Relaxed structures: In0.9375Ga0.0625As/In0.25Al0.75Sb on In0.875Al0.125As(001)

Each layer is strained to the substrate's lattice, and an alloy is one quasirandom cell.

A superlattice of the two layers (Al17As24GaIn30Sb24), relaxed in r2SCAN:
96
Lattice="8.5334 0 0 0 8.5334 0 0 0 37.6479" pbc="T T T"
In 4.283 0.008 0.769
In 8.515 0.008 0.762
In 4.284 4.259 0.808
In 8.515 4.259 0.77
As 2.131 0.016 2.285
As 6.402 0.007 2.318
As 2.123 4.251 2.3
As 6.41 4.259 2.335
In 2.131 6.403 3.813
In 6.403 6.404 3.837
In 2.131 2.13 3.866
In 6.403 2.13 3.86
As 4.262 6.401 5.347
As 4.28 2.132 5.398
As 8.521 2.131 5.402
As 0.006 6.402 5.351
In 4.288 4.29 6.905
In 8.513 4.29 6.906
In 4.289 8.511 6.905
In 8.513 8.511 6.906
As 2.133 4.267 8.395
As 2.133 8.532 8.392
As 6.401 4.367 8.485
As 6.402 8.433 8.481
In 2.131 2.13 9.909
In 6.404 2.13 9.912
In 2.132 6.403 9.909
Ga 6.403 6.403 9.91
As 4.365 6.41 11.329
As 8.437 6.404 11.343
As 0.004 2.129 11.437
As 4.265 2.123 11.423
In 4.282 4.292 12.886
In 8.519 4.292 12.919
In 4.283 8.508 12.925
In 8.519 8.508 12.933
As 2.153 4.288 14.422
As 6.382 4.269 14.436
As 2.138 8.512 14.461
As 6.398 8.53 14.476
In 2.156 2.151 15.968
In 6.381 2.151 15.97
In 2.157 6.382 16.005
In 6.38 6.382 15.976
As 8.524 2.229 17.476
As 8.515 6.303 17.493
As 4.281 2.135 17.564
As 4.289 6.398 17.584
Al 4.306 0.003 18.884
In 8.494 0.003 18.908
Al 4.299 4.263 18.892
Al 8.496 4.263 18.876
Sb 2.125 4.265 20.371
Sb 2.227 0.003 20.461
Sb 6.402 4.255 20.523
Sb 6.305 0.012 20.614
Al 6.387 6.378 22.119
In 2.142 2.162 22.163
Al 6.387 2.157 22.158
In 2.143 6.373 22.157
Sb 4.35 2.144 23.835
Sb 8.447 2.136 23.816
Sb 4.369 6.389 23.803
Sb 8.43 6.398 23.784
Al 4.304 4.28 25.367
Al 8.489 4.28 25.366
Al 4.307 8.519 25.364
Al 8.492 8.52 25.363
Sb 2.139 4.349 26.862
Sb 2.134 8.451 26.876
Sb 6.399 0 26.988
Sb 6.387 4.267 26.975
In 2.155 2.141 28.546
Al 6.381 2.143 28.537
Al 2.154 6.39 28.535
Al 6.385 6.391 28.536
Sb 8.525 6.319 30.062
Sb 4.282 6.401 30.141
Sb 4.369 2.129 30.23
Sb 8.434 2.215 30.151
Al 4.316 4.288 31.75
Al 8.477 4.293 31.751
Al 4.326 8.509 31.756
In 8.476 8.508 31.762
Sb 2.129 4.272 33.211
Sb 2.222 8.53 33.303
Sb 6.396 4.289 33.411
Sb 6.311 8.516 33.503
In 2.146 2.163 35.004
Al 6.384 2.158 35.012
In 2.146 6.373 35.014
Al 6.384 6.378 35.049
Sb 8.451 2.138 36.634
Sb 4.348 2.155 36.666
Sb 4.34 6.379 36.689
Sb 8.459 6.396 36.656
